Relaxed crystal structures

Pd2HgAl (P4/mmm), relaxed in r2SCAN:
{"group": "P4/mmm", "cell": {"a": 2.992, "c": 7.095}, "sites": [["Al", "1a", 0, 0, 0], ["Hg", "1b", 0, 0, 0.5], ["Pd", "2h", 0.5, 0.5, 0.2094]]}

Pd2AlTe (P4/nmm), relaxed in r2SCAN:
{"group": "P4/nmm", "origin": 2, "cell": {"a": 4.224, "c": 8.897}, "sites": [["Al", "2c", 0.25, 0.25, -0.0033], ["Te", "2c", 0.25, 0.25, 0.3636], ["Pd", "4f", 0.75, 0.25, 0.1658]]}

Pd2AlBi (P4/nmm), relaxed in r2SCAN:
{"group": "P4/nmm", "origin": 2, "cell": {"a": 4.101, "c": 9.071}, "sites": [["Al", "2c", 0.25, 0.25, -0.0036], ["Bi", "2c", 0.25, 0.25, 0.4], ["Pd", "4f", 0.75, 0.25, 0.1708]]}

Pd2AuAl (P4/nmm), relaxed in r2SCAN:
{"group": "P4/nmm", "origin": 2, "cell": {"a": 2.937, "c": 14.04}, "sites": [["Pd", "2c", 0.25, 0.25, 0.0708], ["Al", "2c", 0.25, 0.25, 0.8237], ["Pd", "2c", 0.25, 0.25, 0.2849], ["Au", "2c", 0.25, 0.25, 0.5725]]}

Pt2AuAl (P4/nmm), relaxed in r2SCAN:
{"group": "P4/nmm", "origin": 2, "cell": {"a": 2.87, "c": 14.868}, "sites": [["Pt", "2c", 0.25, 0.25, 0.072], ["Al", "2c", 0.25, 0.25, 0.8206], ["Pt", "2c", 0.25, 0.25, 0.2866], ["Au", "2c", 0.25, 0.25, 0.5706]]}

Pt2AuAl (P4/mmm), relaxed in r2SCAN:
{"group": "P4/mmm", "cell": {"a": 2.884, "c": 7.361}, "sites": [["Al", "1a", 0, 0, 0], ["Au", "1b", 0, 0, 0.5], ["Pt", "2h", 0.5, 0.5, 0.2151]]}

Au2NiAl (P4mm), relaxed in r2SCAN:
{"group": "P4mm", "cell": {"a": 2.993, "c": 6.568}, "sites": [["Ni", "1a", 0, 0, 0], ["Al", "1b", 0.5, 0.5, 0.1812], ["Au", "1a", 0, 0, 0.4359], ["Au", "1b", 0.5, 0.5, 0.7483]]}

Pd2AuAl (P4/mbm), relaxed in r2SCAN:
{"group": "P4/mbm", "cell": {"a": 5.581, "c": 3.902}, "sites": [["Pd", "4g", 0.2026, 0.7026, 0], ["Au", "2b", 0, 0, 0.5], ["Al", "2c", 0, 0.5, 0.5]]}

Pt2AuAl (P4/mbm), relaxed in r2SCAN:
{"group": "P4/mbm", "cell": {"a": 5.655, "c": 3.827}, "sites": [["Pt", "4g", 0.2322, 0.7322, 0], ["Au", "2b", 0, 0, 0.5], ["Al", "2c", 0, 0.5, 0.5]]}

Pt2AuAl (I4/mcm), relaxed in r2SCAN:
{"group": "I4/mcm", "cell": {"a": 5.652, "c": 7.7}, "sites": [["Pt", "8h", 0.2102, 0.7102, 0], ["Au", "4a", 0, 0, 0.25], ["Al", "4b", 0, 0.5, 0.25]]}

Pt2AuAl (Pmma), relaxed in r2SCAN:
{"group": "Pmma", "cell": {"a": 8.076, "b": 3.978, "c": 22.932}, "sites": [["Pt", "2a", 0, 0, 0], ["Pt", "2f", 0.25, 0.5, -0.0135], ["Pt", "2e", 0.25, 0, 0.0786], ["Al", "2e", 0.25, 0, 0.92], ["Al", "4j", 1.0334, 0.5, 0.08], ["Pt", "4i", 0.0002, 0, 0.1581], ["Pt", "2f", 0.25, 0.5, 0.1715], ["Pt", "2f", 0.25, 0.5, 0.8536], ["Al", "2e", 0.25, 0, 0.2398], ["Pt", "2e", 0.25, 0, 0.7635], ["Al", "4j", -0.0271, 0.5, 0.2409], ["Pt", "4i", 0.0075, 0, 0.3131], ["Pt", "2f", 0.25, 0.5, 0.3062], ["Pt", "2f", 0.25, 0.5, 0.6794], ["Au", "2e", 0.25, 0, 0.4033], ["Au", "2e", 0.25, 0, 0.593], ["Au", "4j", 0.0046, 0.5, 0.4071], ["Au", "2c", 0, 0, 0.5], ["Au", "2f", 0.25, 0.5, 0.4999]]}
